Relaxed crystal structures

Ag2CdSnTe3S (Cm), relaxed in r2SCAN:
{"group": "Cm", "cell": {"a": 8.779, "b": 8.971, "c": 7.687, "beta": 124.16}, "sites": [["Ag", "4b", 0, 0.2237, 0], ["Cd", "2a", 0.4783, 0, 0.4613], ["Sn", "2a", 0.0053, 0, 0.4704], ["Te", "2a", 0.6211, 0, 0.2044], ["Te", "4b", 0.1191, 0.2471, 0.7315], ["S", "2a", 0.12, 0, 0.2416]]}

Cd5TeSe4 (P3m1), relaxed in r2SCAN:
{"group": "P3m1", "cell": {"a": 4.4, "c": 35.892}, "sites": [["Cd", "1a", 0, 0, 0], ["Cd", "1a", 0, 0, 0.195], ["Cd", "1a", 0, 0, 0.3898], ["Cd", "1a", 0, 0, 0.5846], ["Cd", "1a", 0, 0, 0.7922], ["Cd", "1b", "1/3", "2/3", 0.0976], ["Cd", "1b", "1/3", "2/3", 0.2924], ["Cd", "1b", "1/3", "2/3", 0.4872], ["Cd", "1b", "1/3", "2/3", 0.6817], ["Cd", "1b", "1/3", "2/3", 0.8895], ["Te", "1a", 0, 0, 0.7131], ["Te", "1a", 0, 0, 0.9209], ["Se", "1a", 0, 0, 0.1208], ["Se", "1a", 0, 0, 0.3156], ["Se", "1a", 0, 0, 0.5104], ["Se", "1b", "1/3", "2/3", 0.0234], ["Se", "1b", "1/3", "2/3", 0.2182], ["Se", "1b", "1/3", "2/3", 0.413], ["Se", "1b", "1/3", "2/3", 0.6078], ["Se", "1b", "1/3", "2/3", 0.8156]]}

Cd5TeSe4 (I-4), relaxed in r2SCAN:
{"group": "I-4", "cell": {"a": 9.826, "c": 6.22}, "sites": [["Te", "2a", 0, 0, 0], ["Se", "8g", 0.1963, 0.4006, 1.0007], ["Cd", "8g", 0.1051, 0.2073, 0.265], ["Cd", "2d", 0, 0.5, 0.75]]}

Mg2Cd3TeS4 (P21), relaxed in r2SCAN:
{"group": "P2_1", "cell": {"a": 7.261, "b": 6.81, "c": 11.146, "beta": 109.46}, "sites": [["Mg", "2a", 0.3367, 0.009, 0.9768], ["Cd", "2a", 0.5498, 0.0042, 0.4164], ["Cd", "2a", 0.7451, 0.9636, 0.8049], ["Cd", "2a", 0.9014, 0.0058, 0.2058], ["Mg", "2a", 0.1358, 0.0035, 0.5957], ["S", "2a", 0.3439, 0.3669, -0.0016], ["S", "2a", 0.5417, 0.3786, 0.3965], ["Te", "2a", 0.7389, 0.3783, 0.8081], ["S", "2a", 0.9187, 0.3813, 0.2106], ["S", "2a", 0.1251, 0.3664, 0.5874]]}

Mg2Cd3TeS4 (Cmc21), relaxed in r2SCAN:
{"group": "Cmc2_1", "cell": {"a": 21.158, "b": 7.206, "c": 6.79}, "sites": [["Cd", "4a", 0, 0.3019, 0.982], ["Mg", "8b", 0.2027, 0.3399, 0.0237], ["Cd", "8b", 0.3858, 0.3406, 0.0249], ["Te", "4a", 0, 0.3155, 0.3963], ["S", "8b", 0.208, 0.3418, 0.3892], ["S", "8b", 0.3904, 0.3265, 0.4001]]}

CuIn3Sb2Te2 (P-4m2), relaxed in r2SCAN:
{"group": "P-4m2", "cell": {"a": 4.543, "c": 12.71}, "sites": [["Cu", "1a", 0, 0, 0], ["In", "1d", 0, 0, 0.5], ["In", "2f", 0.5, 0.5, 0.2376], ["Sb", "2g", 0, 0.5, 0.3684], ["Te", "2g", 0, 0.5, 0.8979]]}

Ag2CdSnTe3S (P1), relaxed in r2SCAN:
{"group": "P1", "cell": {"a": 6.375, "b": 6.327, "c": 7.601, "alpha": 113.47, "beta": 114.19, "gamma": 90.61}, "sites": [["Ag", "1a", 0.03, 0.03, 0.02], ["Ag", "1a", 0.2685, 0.7034, 0.4709], ["Cd", "1a", 0.7336, 0.259, 0.486], ["Sn", "1a", 0.4946, 0.4884, 0.0038], ["S", "1a", 0.3905, 0.3725, 0.2366], ["Te", "1a", 0.8811, 0.8641, 0.2556], ["Te", "1a", 0.1321, 0.6332, 0.751], ["Te", "1a", 0.6219, 0.1141, 0.7485]]}
